Relaxed crystal structures

BeV2O4 (Fd-3m), relaxed in PBE:
{"group": "Fd-3m", "origin": 2, "cell": {"a": 7.931}, "sites": [["Be", "8a", 0.125, 0.125, 0.125], ["V", "16d", 0.5, 0.5, 0.5], ["O", "32e", 0.2466, 0.2466, 0.2466]]}

V2BO4 (Imm2), relaxed in PBE:
{"group": "Imm2", "cell": {"a": 5.408, "b": 5.54, "c": 7.756}, "sites": [["V", "4c", 0.2212, 0, 0.113], ["V", "4d", 0, 0.2406, 0.8834], ["B", "2b", 0, 0.5, 0.249], ["B", "2a", 0, 0, 0.5034], ["O", "4c", 0.2747, 0, 0.8582], ["O", "4d", 0, 0.2843, 0.1389], ["O", "4c", 0.2266, 0, 0.3845], ["O", "4d", 0, 0.228, 0.6113]]}

V2BO4 (Imm2), no spin, relaxed in PBE:
{"group": "Imm2", "cell": {"a": 5.44, "b": 5.484, "c": 7.729}, "sites": [["V", "4c", 0.2237, 0, 0.113], ["V", "4d", 0, 0.2426, 0.8805], ["B", "2b", 0, 0.5, 0.2491], ["B", "2a", 0, 0, 0.501], ["O", "4c", 0.2747, 0, 0.8574], ["O", "4d", 0, 0.2836, 0.1371], ["O", "4c", 0.2237, 0, 0.3842], ["O", "4d", 0, 0.2289, 0.6106]]}

VBO3 (C2/m), relaxed in PBE:
{"group": "C2/m", "cell": {"a": 11.946, "b": 2.583, "c": 5.387, "beta": 105.4}, "sites": [["V", "4i", 0.3317, 0, 0.6575], ["B", "4i", 0.0807, 0, 0.8035], ["O", "4i", 0.1503, 0, 0.0685], ["O", "4i", 0.1581, 0, 0.6166], ["O", "4i", 0.5125, 0, 0.7514]]}

V3B2O8 (R3m), relaxed in PBE:
{"group": "R3m", "cell": {"a": 5.374, "c": 13.115}, "sites": [["V", "9b", 0.5109, 0.4891, 0], ["B", "3a", 0, 0, 0.1191], ["B", "3a", 0, 0, 0.8828], ["O", "3a", 0, 0, 0.2404], ["O", "3a", 0, 0, 0.7679], ["O", "9b", 0.1519, 0.8481, 0.0822], ["O", "9b", 0.8487, 0.1513, 0.9166]]}

VBO3 (C2/c), relaxed in PBE:
{"group": "C2/c", "cell": {"a": 9.073, "b": 8.07, "c": 4.53, "beta": 100.31}, "sites": [["V", "4e", 0, 0.9132, 0.25], ["V", "4e", 0, 0.2635, 0.25], ["B", "8f", 0.3135, 0.0806, 0.2006], ["O", "8f", 0.1414, 0.0882, 0.1468], ["O", "8f", 0.3765, 0.2291, 0.3552], ["O", "8f", 0.3591, 0.0637, 0.9015]]}

LiVO2 (Cm), relaxed in PBE:
{"group": "Cm", "cell": {"a": 4.88, "b": 8.442, "c": 5.263, "beta": 107.97}, "sites": [["V", "2a", 0.039, 0, 0], ["V", "4b", 0.4691, 0.144, -0.0016], ["Li", "2a", 0.5116, 0, 0.5172], ["Li", "4b", -0.0097, 0.1696, 0.496], ["O", "2a", 0.738, 0, 0.2357], ["O", "4b", 0.2377, 0.1682, 0.2353], ["O", "2a", 0.2335, 0, 0.7243], ["O", "4b", 0.7534, 0.1662, 0.7819]]}
